Relaxed structures from a DFT study of an adlayer of CN on Sc/Si-terminated ScSi(010) (axes c < a < b)

They can include metastable forms and reference structures, such as a clean host or a free molecule. Learned potentials proposed many of the starting structures, and made any amorphous part.

A slab (C6N6Sc32Si32), relaxed in rev-vdW-DF2 with the first 32 atoms held:
76
Lattice="10.8048 0 0 -0.896 10.7675 0 0 0 25" pbc="T T F"
Sc 0.619 0.673 6
Sc 6.022 0.673 6
Sc 3.096 3.365 6
Sc 8.499 3.365 6
Sc 0.171 6.057 6
Sc 5.574 6.057 6
Sc 2.648 8.749 6
Sc 8.051 8.749 6
Si 3.321 0.673 6.562
Si 8.723 0.673 6.562
Si 0.395 3.365 6.562
Si 5.798 3.365 6.562
Si 2.873 6.057 6.562
Si 8.275 6.057 6.562
Si -0.053 8.749 6.562
Si 5.35 8.749 6.562
Si 4.559 2.019 8.182
Si 9.961 2.019 8.182
Si 1.634 4.711 8.182
Si 7.036 4.711 8.182
Si 4.111 7.403 8.182
Si 9.514 7.403 8.182
Si 1.186 10.095 8.182
Si 6.588 10.095 8.182
Sc 1.858 2.019 8.744
Sc 7.26 2.019 8.744
Sc 4.335 4.711 8.744
Sc 9.738 4.711 8.744
Sc 1.41 7.403 8.744
Sc 6.812 7.403 8.744
Sc 3.887 10.095 8.744
Sc 9.289 10.095 8.744
Sc 4.558 2.026 10.939
Sc 1.621 4.707 10.948
Sc 4.117 7.406 10.943
Sc 9.511 7.39 10.947
Sc 1.19 10.101 10.944
Sc 6.595 10.094 10.938
Sc 9.962 2.022 10.967
Sc 7.04 4.711 10.967
Si 1.85 2.018 11.497
Si 7.268 2.027 11.494
Si 4.339 4.72 11.502
Si 9.73 4.703 11.499
Si 1.415 7.409 11.509
Si 6.812 7.395 11.497
Si 3.886 10.093 11.498
Si 9.298 10.1 11.502
Si 6.03 0.682 13.033
Si 3.076 3.373 13.042
Si 8.06 8.729 13.042
Si 0.625 0.681 13.103
Si 8.5 3.367 13.079
Si 0.153 6.037 13.055
Si 5.581 6.063 13.102
Si 2.66 8.761 13.128
Sc 3.338 0.695 13.79
Sc 2.88 6.068 13.761
Sc -0.042 8.758 13.761
Sc 5.37 8.768 13.79
Sc 8.693 0.636 13.87
Sc 5.764 3.332 13.87
Sc 0.416 3.396 14.053
Sc 8.303 6.08 14.053
C 9.746 1.827 15.508
C 4.618 2.079 15.466
C 6.862 4.48 15.508
C 1.663 4.749 15.474
C 9.548 7.435 15.474
C 6.642 10.157 15.466
N 3.854 1.25 15.825
N 2.432 5.579 15.82
N -0.494 8.27 15.819
N 5.879 9.327 15.824
N 10.467 2.61 16.014
N 7.584 5.264 16.015

A slab (C6N6Sc32Si32), relaxed in rev-vdW-DF2 with the first 32 atoms held:
76
Lattice="10.8048 0 0 -0.896 10.7675 0 0 0 25" pbc="T T F"
Sc 0.619 0.673 6
Sc 6.022 0.673 6
Sc 3.096 3.365 6
Sc 8.499 3.365 6
Sc 0.171 6.057 6
Sc 5.574 6.057 6
Sc 2.648 8.749 6
Sc 8.051 8.749 6
Si 3.321 0.673 6.562
Si 8.723 0.673 6.562
Si 0.395 3.365 6.562
Si 5.798 3.365 6.562
Si 2.873 6.057 6.562
Si 8.275 6.057 6.562
Si -0.053 8.749 6.562
Si 5.35 8.749 6.562
Si 4.559 2.019 8.182
Si 9.961 2.019 8.182
Si 1.634 4.711 8.182
Si 7.036 4.711 8.182
Si 4.111 7.403 8.182
Si 9.514 7.403 8.182
Si 1.186 10.095 8.182
Si 6.588 10.095 8.182
Sc 1.858 2.019 8.744
Sc 7.26 2.019 8.744
Sc 4.335 4.711 8.744
Sc 9.738 4.711 8.744
Sc 1.41 7.403 8.744
Sc 6.812 7.403 8.744
Sc 3.887 10.095 8.744
Sc 9.289 10.095 8.744
Sc 9.955 2.014 10.948
Sc 1.636 4.704 10.936
Sc 9.507 7.398 10.948
Sc 1.188 10.088 10.936
Sc 4.566 2.022 10.958
Sc 7.032 4.716 10.956
Sc 4.118 7.406 10.958
Sc 6.584 10.1 10.956
Si 1.859 2.013 11.502
Si 7.257 2.022 11.494
Si 4.336 4.708 11.507
Si 9.735 4.709 11.497
Si 1.41 7.397 11.502
Si 6.809 7.406 11.494
Si 3.888 10.092 11.506
Si 9.287 10.092 11.497
Si 0.628 0.647 13.08
Si 6.039 0.677 13.066
Si 3.095 3.369 13.091
Si 8.472 3.379 13.055
Si 0.18 6.031 13.08
Si 5.591 6.06 13.067
Si 2.647 8.753 13.091
Si 8.024 8.762 13.055
Sc 3.313 0.657 13.766
Sc 0.378 3.347 13.787
Sc 2.865 6.041 13.766
Sc -0.07 8.731 13.787
Sc 8.752 0.712 13.875
Sc 8.305 6.096 13.877
Sc 5.773 3.334 14.049
Sc 5.325 8.718 14.05
C 4.554 1.955 15.478
C 9.88 1.988 15.472
C 7.231 4.918 15.507
C 4.106 7.339 15.478
C 9.432 7.372 15.473
C 6.783 10.302 15.505
N 3.788 1.124 15.824
N -0.158 2.818 15.824
N 3.339 6.508 15.823
N -0.607 8.203 15.824
N 6.509 4.137 16.016
N 6.062 9.519 16.014

A slab (C8N8Sc32Si32), relaxed in rev-vdW-DF2 with the first 32 atoms held:
80
Lattice="10.8048 0 0 -0.896 10.7675 0 0 0 25" pbc="T T F"
Sc 0.619 0.673 6
Sc 6.022 0.673 6
Sc 3.096 3.365 6
Sc 8.499 3.365 6
Sc 0.171 6.057 6
Sc 5.574 6.057 6
Sc 2.648 8.749 6
Sc 8.051 8.749 6
Si 3.321 0.673 6.562
Si 8.723 0.673 6.562
Si 0.395 3.365 6.562
Si 5.798 3.365 6.562
Si 2.873 6.057 6.562
Si 8.275 6.057 6.562
Si -0.053 8.749 6.562
Si 5.35 8.749 6.562
Si 4.559 2.019 8.182
Si 9.961 2.019 8.182
Si 1.634 4.711 8.182
Si 7.036 4.711 8.182
Si 4.111 7.403 8.182
Si 9.514 7.403 8.182
Si 1.186 10.095 8.182
Si 6.588 10.095 8.182
Sc 1.858 2.019 8.744
Sc 7.26 2.019 8.744
Sc 4.335 4.711 8.744
Sc 9.738 4.711 8.744
Sc 1.41 7.403 8.744
Sc 6.812 7.403 8.744
Sc 3.887 10.095 8.744
Sc 9.289 10.095 8.744
Sc 4.561 2.018 10.948
Sc 9.963 2.018 10.948
Sc 1.636 4.71 10.948
Sc 7.038 4.71 10.948
Sc 4.113 7.402 10.948
Sc 9.515 7.402 10.948
Sc 1.187 10.094 10.948
Sc 6.59 10.093 10.948
Si 1.86 2.018 11.501
Si 7.262 2.018 11.501
Si 4.337 4.71 11.501
Si 9.739 4.71 11.501
Si 1.412 7.402 11.501
Si 6.814 7.401 11.501
Si 3.889 10.093 11.501
Si 9.291 10.093 11.501
Si 0.624 0.669 13.042
Si 6.026 0.669 13.042
Si 3.101 3.361 13.042
Si 8.504 3.361 13.042
Si 0.176 6.053 13.042
Si 5.579 6.053 13.042
Si 2.653 8.745 13.042
Si 8.056 8.745 13.042
Sc 3.335 0.66 13.99
Sc 8.738 0.659 13.99
Sc 0.41 3.351 13.989
Sc 5.813 3.352 13.99
Sc 2.888 6.043 13.989
Sc 8.29 6.044 13.989
Sc -0.038 8.735 13.99
Sc 5.365 8.735 13.99
C 1.739 2.129 15.369
C 7.142 2.129 15.369
C 4.217 4.821 15.369
C 9.618 4.821 15.368
C 1.291 7.512 15.369
C 6.694 7.512 15.369
C 3.768 10.204 15.369
C 9.171 10.205 15.369
N 2.522 1.409 15.891
N 7.924 1.409 15.89
N 4.999 4.101 15.89
N 10.401 4.1 15.89
N 2.074 6.792 15.89
N 7.476 6.793 15.891
N 4.551 9.484 15.89
N 9.954 9.486 15.89

A slab (C8N8Sc32Si32), relaxed in rev-vdW-DF2 with the first 32 atoms held:
80
Lattice="10.8048 0 0 -0.896 10.7675 0 0 0 25" pbc="T T F"
Sc 0.619 0.673 6
Sc 6.022 0.673 6
Sc 3.096 3.365 6
Sc 8.499 3.365 6
Sc 0.171 6.057 6
Sc 5.574 6.057 6
Sc 2.648 8.749 6
Sc 8.051 8.749 6
Si 3.321 0.673 6.562
Si 8.723 0.673 6.562
Si 0.395 3.365 6.562
Si 5.798 3.365 6.562
Si 2.873 6.057 6.562
Si 8.275 6.057 6.562
Si -0.053 8.749 6.562
Si 5.35 8.749 6.562
Si 4.559 2.019 8.182
Si 9.961 2.019 8.182
Si 1.634 4.711 8.182
Si 7.036 4.711 8.182
Si 4.111 7.403 8.182
Si 9.514 7.403 8.182
Si 1.186 10.095 8.182
Si 6.588 10.095 8.182
Sc 1.858 2.019 8.744
Sc 7.26 2.019 8.744
Sc 4.335 4.711 8.744
Sc 9.738 4.711 8.744
Sc 1.41 7.403 8.744
Sc 6.812 7.403 8.744
Sc 3.887 10.095 8.744
Sc 9.289 10.095 8.744
Sc 4.559 2.019 10.948
Sc 9.961 2.019 10.947
Sc 1.634 4.711 10.948
Sc 7.036 4.711 10.948
Sc 4.111 7.403 10.947
Sc 9.513 7.403 10.948
Sc 1.187 10.095 10.948
Sc 6.588 10.094 10.948
Si 1.854 2.022 11.501
Si 7.264 2.015 11.501
Si 4.338 4.707 11.501
Si 9.734 4.714 11.501
Si 1.413 7.399 11.501
Si 6.809 7.406 11.501
Si 3.884 10.098 11.501
Si 9.293 10.091 11.501
Si 0.619 0.673 13.042
Si 6.022 0.673 13.042
Si 3.096 3.365 13.042
Si 8.499 3.365 13.042
Si 0.171 6.057 13.042
Si 5.574 6.057 13.042
Si 2.649 8.749 13.042
Si 8.051 8.748 13.042
Sc 3.315 0.678 13.99
Sc 8.729 0.667 13.989
Sc 0.389 3.37 13.989
Sc 5.803 3.36 13.99
Sc 2.878 6.052 13.989
Sc 8.269 6.062 13.989
Sc -0.048 8.744 13.989
Sc 5.345 8.753 13.989
C 1.984 1.899 15.373
C 7.134 2.138 15.372
C 9.866 4.595 15.371
C 4.206 4.827 15.371
C 6.939 7.284 15.371
C 1.282 7.521 15.372
C 4.017 9.977 15.371
C 9.161 10.211 15.371
N 7.919 1.42 15.892
N 1.199 2.618 15.892
N 4.987 4.105 15.892
N 9.086 5.318 15.891
N 2.067 6.804 15.892
N 6.156 8.002 15.893
N 9.943 9.49 15.892
N 3.236 10.7 15.892

A slab (C8N8Sc32Si32), relaxed in rev-vdW-DF2 with the first 32 atoms held:
80
Lattice="10.8048 0 0 -0.896 10.7675 0 0 0 25" pbc="T T F"
Sc 0.619 0.673 6
Sc 6.022 0.673 6
Sc 3.096 3.365 6
Sc 8.499 3.365 6
Sc 0.171 6.057 6
Sc 5.574 6.057 6
Sc 2.648 8.749 6
Sc 8.051 8.749 6
Si 3.321 0.673 6.562
Si 8.723 0.673 6.562
Si 0.395 3.365 6.562
Si 5.798 3.365 6.562
Si 2.873 6.057 6.562
Si 8.275 6.057 6.562
Si -0.053 8.749 6.562
Si 5.35 8.749 6.562
Si 4.559 2.019 8.182
Si 9.961 2.019 8.182
Si 1.634 4.711 8.182
Si 7.036 4.711 8.182
Si 4.111 7.403 8.182
Si 9.514 7.403 8.182
Si 1.186 10.095 8.182
Si 6.588 10.095 8.182
Sc 1.858 2.019 8.744
Sc 7.26 2.019 8.744
Sc 4.335 4.711 8.744
Sc 9.738 4.711 8.744
Sc 1.41 7.403 8.744
Sc 6.812 7.403 8.744
Sc 3.887 10.095 8.744
Sc 9.289 10.095 8.744
Sc 4.561 2.024 10.944
Sc 9.956 2.005 10.947
Sc 1.639 4.712 10.931
Sc 4.116 7.41 10.948
Sc 1.183 10.094 10.945
Sc 7.045 4.722 10.964
Sc 9.515 7.391 10.958
Sc 6.589 10.097 10.963
Si 1.855 2.01 11.484
Si 7.263 2.032 11.517
Si 4.333 4.712 11.475
Si 9.743 4.709 11.498
Si 1.422 7.409 11.487
Si 6.812 7.405 11.509
Si 3.889 10.107 11.502
Si 9.284 10.069 11.523
Si 0.623 0.659 13.035
Si 3.096 3.36 13.012
Si 5.559 6.034 13.024
Si 0.212 6.054 13.017
Si 2.643 8.771 13.037
Si 6.01 0.7 13.05
Si 8.529 3.381 13.065
Si 8.047 8.703 13.088
Sc 0.437 3.317 13.878
Sc 3.276 0.72 14.021
Sc 8.731 0.655 13.986
Sc 5.811 3.378 13.996
Sc 2.895 6.043 13.985
Sc -0.034 8.722 13.998
Sc 5.312 8.783 13.981
Sc 8.392 5.983 14.155
C 6.463 7.381 15.328
C 1.649 2.163 15.424
C 7.201 2.209 15.369
C 4.115 4.716 15.367
C 1.36 7.566 15.37
C 9.15 10.185 15.372
C 3.76 10.294 15.387
C 10.215 4.578 15.454
N 7.051 6.48 15.816
N 2.428 1.434 15.94
N 7.998 1.499 15.882
N 4.855 3.952 15.887
N 9.632 5.49 15.927
N 2.182 6.887 15.885
N 9.934 9.466 15.893
N 4.584 9.598 15.877

A slab (C8N8Sc32Si32), relaxed in rev-vdW-DF2 with the first 32 atoms held:
80
Lattice="10.8048 0 0 -0.896 10.7675 0 0 0 25" pbc="T T F"
Sc 0.619 0.673 6
Sc 6.022 0.673 6
Sc 3.096 3.365 6
Sc 8.499 3.365 6
Sc 0.171 6.057 6
Sc 5.574 6.057 6
Sc 2.648 8.749 6
Sc 8.051 8.749 6
Si 3.321 0.673 6.562
Si 8.723 0.673 6.562
Si 0.395 3.365 6.562
Si 5.798 3.365 6.562
Si 2.873 6.057 6.562
Si 8.275 6.057 6.562
Si -0.053 8.749 6.562
Si 5.35 8.749 6.562
Si 4.559 2.019 8.182
Si 9.961 2.019 8.182
Si 1.634 4.711 8.182
Si 7.036 4.711 8.182
Si 4.111 7.403 8.182
Si 9.514 7.403 8.182
Si 1.186 10.095 8.182
Si 6.588 10.095 8.182
Sc 1.858 2.019 8.744
Sc 7.26 2.019 8.744
Sc 4.335 4.711 8.744
Sc 9.738 4.711 8.744
Sc 1.41 7.403 8.744
Sc 6.812 7.403 8.744
Sc 3.887 10.095 8.744
Sc 9.289 10.095 8.744
Sc 4.101 7.39 10.944
Sc 9.518 7.399 10.938
Sc 6.594 10.094 10.919
Sc 4.564 2.009 10.976
Sc 9.953 2.022 10.953
Sc 1.627 4.717 10.965
Sc 7.02 4.695 10.966
Sc 1.186 10.094 10.957
Si 1.854 2.026 11.534
Si 7.267 2.005 11.514
Si 4.323 4.692 11.511
Si 9.721 4.718 11.485
Si 1.414 7.408 11.547
Si 6.806 7.4 11.457
Si 3.884 10.081 11.48
Si 9.291 10.088 11.462
Si 6.049 0.621 13.038
Si 0.582 0.652 13.021
Si 8.481 3.397 13.045
Si 0.129 6.055 13.044
Si 5.591 6.062 13.006
Si 8.052 8.734 12.99
Si 3.095 3.365 13.094
Si 2.678 8.782 13.107
Sc 5.383 8.717 13.786
Sc 8.739 0.645 13.971
Sc 3.289 0.663 13.953
Sc 0.354 3.368 14.007
Sc 2.86 6.072 13.986
Sc -0.068 8.734 13.977
Sc 8.177 6.138 14.066
Sc 5.812 3.229 14.211
C 1.758 1.667 15.325
C 9.075 10.093 15.345
C 7.439 2.269 15.447
C 9.87 4.654 15.383
C 4.368 5.097 15.384
C 1.21 7.466 15.37
C 6.831 7.458 15.415
C 4.868 1.648 15.56
N 6.012 8.242 15.771
N 8.284 1.587 15.918
N 1.029 2.429 15.865
N 5.252 4.52 15.914
N 9.089 5.379 15.898
N 1.943 6.691 15.884
N 9.858 9.389 15.887
N 4.313 0.684 15.953

A slab (C10N10Sc32Si32), relaxed in rev-vdW-DF2 with the first 32 atoms held:
84
Lattice="10.8048 0 0 -0.896 10.7675 0 0 0 25" pbc="T T F"
Sc 0.619 0.673 6
Sc 6.022 0.673 6
Sc 3.096 3.365 6
Sc 8.499 3.365 6
Sc 0.171 6.057 6
Sc 5.574 6.057 6
Sc 2.648 8.749 6
Sc 8.051 8.749 6
Si 3.321 0.673 6.562
Si 8.723 0.673 6.562
Si 0.395 3.365 6.562
Si 5.798 3.365 6.562
Si 2.873 6.057 6.562
Si 8.275 6.057 6.562
Si -0.053 8.749 6.562
Si 5.35 8.749 6.562
Si 4.559 2.019 8.182
Si 9.961 2.019 8.182
Si 1.634 4.711 8.182
Si 7.036 4.711 8.182
Si 4.111 7.403 8.182
Si 9.514 7.403 8.182
Si 1.186 10.095 8.182
Si 6.588 10.095 8.182
Sc 1.858 2.019 8.744
Sc 7.26 2.019 8.744
Sc 4.335 4.711 8.744
Sc 9.738 4.711 8.744
Sc 1.41 7.403 8.744
Sc 6.812 7.403 8.744
Sc 3.887 10.095 8.744
Sc 9.289 10.095 8.744
Sc 9.975 2.056 10.935
Sc 6.562 10.05 10.927
Sc 4.554 1.933 10.977
Sc 7.021 4.715 10.952
Sc 1.664 4.753 11.008
Sc 4.124 7.365 11.013
Sc 9.52 7.444 10.965
Sc 1.137 10.118 11.018
Si 7.313 2.007 11.391
Si 4.376 4.596 11.353
Si 9.748 4.761 11.518
Si 6.85 7.347 11.453
Si 1.394 7.44 11.472
Si 9.241 10.118 11.538
Si 1.843 2.046 11.563
Si 3.842 10.022 11.6
Si 6.105 0.699 12.89
Si 3.179 3.447 13.023
Si 8.449 3.393 12.966
Si 7.932 8.739 13.016
Si 0.505 0.764 13.089
Si 5.594 5.847 13.079
Si 0.197 6.127 13.075
C 4.187 7.027 13.212
Si 2.395 8.843 13.263
Sc 8.645 0.74 13.945
Sc 0.317 3.441 13.869
Sc 8.281 6.038 13.992
Sc 5.834 3.091 14.137
N 3.386 7.599 14.17
Sc -0.3 8.892 14.236
Sc 5.2 8.927 14.176
Sc 3.002 0.91 14.286
Sc 2.702 5.74 15.1
C 5.25 0.077 15.227
C 9.782 4.535 15.344
C 6.832 7.221 15.293
C 2.156 2.722 15.373
C 8.496 9.984 15.438
N 4.925 1.192 15.5
C 7.507 2.383 15.489
N 1.699 3.764 15.745
C 4.969 4.445 15.739
C 0.742 7.474 15.651
C 0.857 10.142 15.697
N 8.445 1.798 15.914
N 9.034 5.277 15.887
N 6.038 7.896 15.853
N 9.151 9.21 16.044
N 2.35 0.112 16.396
N 4.325 5.213 16.362
N 1.411 6.819 16.37

A slab (C10N10Sc32Si32), relaxed in rev-vdW-DF2 with the first 32 atoms held:
84
Lattice="10.8048 0 0 -0.896 10.7675 0 0 0 25" pbc="T T F"
Sc 0.619 0.673 6
Sc 6.022 0.673 6
Sc 3.096 3.365 6
Sc 8.499 3.365 6
Sc 0.171 6.057 6
Sc 5.574 6.057 6
Sc 2.648 8.749 6
Sc 8.051 8.749 6
Si 3.321 0.673 6.562
Si 8.723 0.673 6.562
Si 0.395 3.365 6.562
Si 5.798 3.365 6.562
Si 2.873 6.057 6.562
Si 8.275 6.057 6.562
Si -0.053 8.749 6.562
Si 5.35 8.749 6.562
Si 4.559 2.019 8.182
Si 9.961 2.019 8.182
Si 1.634 4.711 8.182
Si 7.036 4.711 8.182
Si 4.111 7.403 8.182
Si 9.514 7.403 8.182
Si 1.186 10.095 8.182
Si 6.588 10.095 8.182
Sc 1.858 2.019 8.744
Sc 7.26 2.019 8.744
Sc 4.335 4.711 8.744
Sc 9.738 4.711 8.744
Sc 1.41 7.403 8.744
Sc 6.812 7.403 8.744
Sc 3.887 10.095 8.744
Sc 9.289 10.095 8.744
Sc 4.54 1.926 10.925
Sc 7.064 4.732 10.932
Sc 9.95 2.037 10.982
Sc 1.662 4.738 10.999
Sc 4.149 7.389 10.963
Sc 9.536 7.432 10.953
Sc 1.144 10.109 10.967
Sc 6.546 10.101 10.979
Si 4.406 4.603 11.344
Si 1.409 7.414 11.439
Si 6.881 7.394 11.439
Si 1.85 2.037 11.547
Si 7.239 2.016 11.499
Si 9.26 10.107 11.512
Si 9.764 4.743 11.565
Si 3.833 10.038 11.6
Si 5.964 0.692 13.047
Si 8.453 3.391 13.027
Si 3.161 3.473 12.976
Si 5.671 5.926 12.988
Si 7.957 8.792 13.033
Si 0.576 0.699 13.068
Si 0.259 6.118 13.087
C 4.239 7.049 13.14
Si 2.42 8.729 13.194
Sc 5.813 3.325 13.878
Sc 3.192 0.86 14.042
Sc 0.27 3.339 14.045
Sc 8.321 6.08 13.955
N 3.409 7.48 14.124
Sc -0.248 8.829 14.066
Sc 5.2 8.877 14.177
Sc 8.704 0.848 14.253
Sc 2.547 5.75 15.226
C 2.357 2.619 15.306
C 6.912 7.263 15.287
C 9.959 4.809 15.376
C 6.718 2.019 15.497
N 10.074 2.053 15.549
C 4.998 4.629 15.532
C 8.819 10.026 15.491
C 3.782 10.082 15.488
C 0.951 7.751 15.647
N 1.93 3.655 15.732
N 9.179 5.537 15.891
N 6.144 7.941 15.876
N 2.887 10.713 15.936
N 7.344 1.164 16.019
N 9.561 9.261 16.003
N 4.349 5.308 16.247
N 1.501 7.089 16.457
C 10.219 1.982 16.732

A slab (C10N10Sc32Si32), relaxed in rev-vdW-DF2 with the first 32 atoms held:
84
Lattice="10.8048 0 0 -0.896 10.7675 0 0 0 25" pbc="T T F"
Sc 0.619 0.673 6
Sc 6.022 0.673 6
Sc 3.096 3.365 6
Sc 8.499 3.365 6
Sc 0.171 6.057 6
Sc 5.574 6.057 6
Sc 2.648 8.749 6
Sc 8.051 8.749 6
Si 3.321 0.673 6.562
Si 8.723 0.673 6.562
Si 0.395 3.365 6.562
Si 5.798 3.365 6.562
Si 2.873 6.057 6.562
Si 8.275 6.057 6.562
Si -0.053 8.749 6.562
Si 5.35 8.749 6.562
Si 4.559 2.019 8.182
Si 9.961 2.019 8.182
Si 1.634 4.711 8.182
Si 7.036 4.711 8.182
Si 4.111 7.403 8.182
Si 9.514 7.403 8.182
Si 1.186 10.095 8.182
Si 6.588 10.095 8.182
Sc 1.858 2.019 8.744
Sc 7.26 2.019 8.744
Sc 4.335 4.711 8.744
Sc 9.738 4.711 8.744
Sc 1.41 7.403 8.744
Sc 6.812 7.403 8.744
Sc 3.887 10.095 8.744
Sc 9.289 10.095 8.744
Sc 9.962 2.045 10.935
Sc 7.038 4.728 10.938
Sc 4.546 1.927 10.962
Sc 1.678 4.748 10.998
Sc 4.136 7.359 11.002
Sc 9.536 7.452 10.972
Sc 1.128 10.105 11.015
Sc 6.551 10.065 10.956
Si 4.4 4.594 11.332
Si 7.283 2.009 11.415
Si 9.763 4.756 11.502
Si 1.41 7.43 11.456
Si 6.869 7.366 11.483
Si 9.239 10.13 11.506
Si 1.838 2.04 11.578
Si 3.822 10.022 11.641
Si 8.471 3.395 12.95
Si 6.066 0.712 12.955
Si 3.196 3.467 13.003
Si 8.01 8.758 13.034
Si 0.497 0.73 13.108
Si 5.6 5.866 13.057
Si 0.205 6.128 13.058
C 4.141 6.986 13.193
Si 2.323 8.804 13.302
Sc 0.325 3.439 13.842
Sc 8.604 0.763 13.965
Sc 5.878 3.204 14.013
Sc 8.322 6.024 13.962
Sc 3.148 0.868 14.085
Sc 5.216 8.838 14.117
N 3.356 7.568 14.162
Sc -0.361 9.067 14.7
Sc 2.761 5.656 15.018
C 2.214 2.609 15.267
C 9.787 4.508 15.337
C 6.824 7.141 15.252
C 4.305 10.569 15.336
C 7.399 2.388 15.47
C 8.236 10 15.543
N 4.774 0.848 15.69
N 1.734 3.625 15.681
C 4.986 4.42 15.688
C 0.73 7.394 15.737
N 6.012 7.788 15.818
C 1.186 10.653 15.771
N 8.34 1.832 15.927
N 9.043 5.259 15.873
N 8.852 9.231 16.194
N 1.431 6.66 16.333
N 4.331 5.136 16.36
N 0.62 10.013 16.581

A slab (C10N10Sc32Si32), relaxed in rev-vdW-DF2 with the first 32 atoms held:
84
Lattice="10.8048 0 0 -0.896 10.7675 0 0 0 25" pbc="T T F"
Sc 0.619 0.673 6
Sc 6.022 0.673 6
Sc 3.096 3.365 6
Sc 8.499 3.365 6
Sc 0.171 6.057 6
Sc 5.574 6.057 6
Sc 2.648 8.749 6
Sc 8.051 8.749 6
Si 3.321 0.673 6.562
Si 8.723 0.673 6.562
Si 0.395 3.365 6.562
Si 5.798 3.365 6.562
Si 2.873 6.057 6.562
Si 8.275 6.057 6.562
Si -0.053 8.749 6.562
Si 5.35 8.749 6.562
Si 4.559 2.019 8.182
Si 9.961 2.019 8.182
Si 1.634 4.711 8.182
Si 7.036 4.711 8.182
Si 4.111 7.403 8.182
Si 9.514 7.403 8.182
Si 1.186 10.095 8.182
Si 6.588 10.095 8.182
Sc 1.858 2.019 8.744
Sc 7.26 2.019 8.744
Sc 4.335 4.711 8.744
Sc 9.738 4.711 8.744
Sc 1.41 7.403 8.744
Sc 6.812 7.403 8.744
Sc 3.887 10.095 8.744
Sc 9.289 10.095 8.744
Sc 9.98 2.054 10.924
Sc 6.538 10.05 10.948
Sc 4.565 1.937 10.97
Sc 1.673 4.745 11.007
Sc 7.029 4.709 10.96
Sc 4.127 7.372 11.01
Sc 9.519 7.436 10.97
Sc 1.131 10.106 11.006
Si 4.379 4.609 11.344
Si 7.309 2.016 11.38
Si 1.397 7.421 11.437
Si 9.754 4.751 11.543
Si 6.854 7.346 11.47
Si 9.233 10.108 11.522
Si 1.857 2.04 11.551
Si 3.812 10.032 11.66
Si 6.102 0.737 12.912
Si 3.204 3.425 13.004
Si 8.459 3.355 12.987
Si 7.939 8.745 13.037
Si 0.519 0.747 13.061
Si 5.611 5.819 13.084
Si 0.225 6.146 13.084
C 4.202 7.002 13.195
Si 2.322 8.73 13.273
Sc 0.358 3.424 13.827
Sc 8.676 0.706 13.855
Sc 8.3 6.029 13.966
Sc 3.013 0.867 14.191
N 3.351 7.489 14.157
Sc 5.131 8.863 14.209
Sc 5.906 3.009 14.342
Sc -0.348 8.948 14.313
C 5.187 0.909 15.184
Sc 2.468 5.775 15.233
C 2.213 2.692 15.263
C 9.809 4.507 15.303
C 6.861 7.201 15.286
N 4.18 10.495 15.355
C 7.917 2.002 15.546
C 8.496 10.137 15.518
N 1.717 3.7 15.698
C 4.822 4.463 15.692
C 0.858 10.227 15.718
C 0.623 7.548 15.794
N 9.087 5.271 15.851
N 6.061 7.859 15.858
N 7.184 2.691 16.168
N 9.126 9.374 16.163
N 4.198 5.248 16.313
N 2.376 0.219 16.369
N 1.267 6.885 16.532

A slab (C11N11Sc32Si32), relaxed in rev-vdW-DF2 with the first 32 atoms held:
86
Lattice="10.8048 0 0 -0.896 10.7675 0 0 0 25" pbc="T T F"
Sc 0.619 0.673 6
Sc 6.022 0.673 6
Sc 3.096 3.365 6
Sc 8.499 3.365 6
Sc 0.171 6.057 6
Sc 5.574 6.057 6
Sc 2.648 8.749 6
Sc 8.051 8.749 6
Si 3.321 0.673 6.562
Si 8.723 0.673 6.562
Si 0.395 3.365 6.562
Si 5.798 3.365 6.562
Si 2.873 6.057 6.562
Si 8.275 6.057 6.562
Si -0.053 8.749 6.562
Si 5.35 8.749 6.562
Si 4.559 2.019 8.182
Si 9.961 2.019 8.182
Si 1.634 4.711 8.182
Si 7.036 4.711 8.182
Si 4.111 7.403 8.182
Si 9.514 7.403 8.182
Si 1.186 10.095 8.182
Si 6.588 10.095 8.182
Sc 1.858 2.019 8.744
Sc 7.26 2.019 8.744
Sc 4.335 4.711 8.744
Sc 9.738 4.711 8.744
Sc 1.41 7.403 8.744
Sc 6.812 7.403 8.744
Sc 3.887 10.095 8.744
Sc 9.289 10.095 8.744
Sc 7.031 4.726 10.939
Sc 4.544 1.91 10.977
Sc 9.954 2.048 10.963
Sc 1.65 4.745 11.024
Sc 4.122 7.36 10.963
Sc 9.529 7.435 10.96
Sc 1.153 10.111 11.01
Sc 6.565 10.088 10.956
Si 7.272 2.018 11.424
Si 4.378 4.578 11.352
Si 6.853 7.377 11.436
Si 1.395 7.43 11.462
Si 9.258 10.104 11.471
Si 1.841 2.034 11.566
Si 9.748 4.752 11.553
Si 3.873 10.024 11.616
Si 0.487 0.718 13.037
Si 6.083 0.722 12.997
Si 3.144 3.439 13.017
Si 8.433 3.389 12.996
Si 5.62 5.912 13.008
Si 7.964 8.774 12.983
Si 0.218 6.128 13.092
C 4.142 6.979 13.153
Si 2.408 8.839 13.228
Sc 5.812 3.299 13.902
Sc 0.216 3.383 14.041
Sc 8.274 6.085 13.962
Sc 5.287 8.79 14.018
N 3.392 7.588 14.119
Sc -0.287 8.861 14.233
Sc 2.936 0.935 14.433
Sc 8.652 0.911 14.378
Sc 2.734 5.788 15.142
C 4.213 10.352 15.231
C 6.802 7.192 15.269
C 2.194 2.833 15.416
C 9.828 4.758 15.383
N 10.147 2.043 15.554
C 6.858 2.242 15.569
C 5.006 4.545 15.59
C 8.474 9.894 15.576
N 4.603 0.534 15.718
C 0.855 7.566 15.674
C 0.677 10.213 15.722
N 1.793 3.884 15.813
N 6.012 7.866 15.834
N 9.031 5.453 15.915
N 9.117 8.997 15.988
N 7.48 1.454 16.188
N 4.401 5.235 16.333
N 1.524 6.945 16.422
N 2.013 0.251 16.459
C 10.257 1.862 16.731
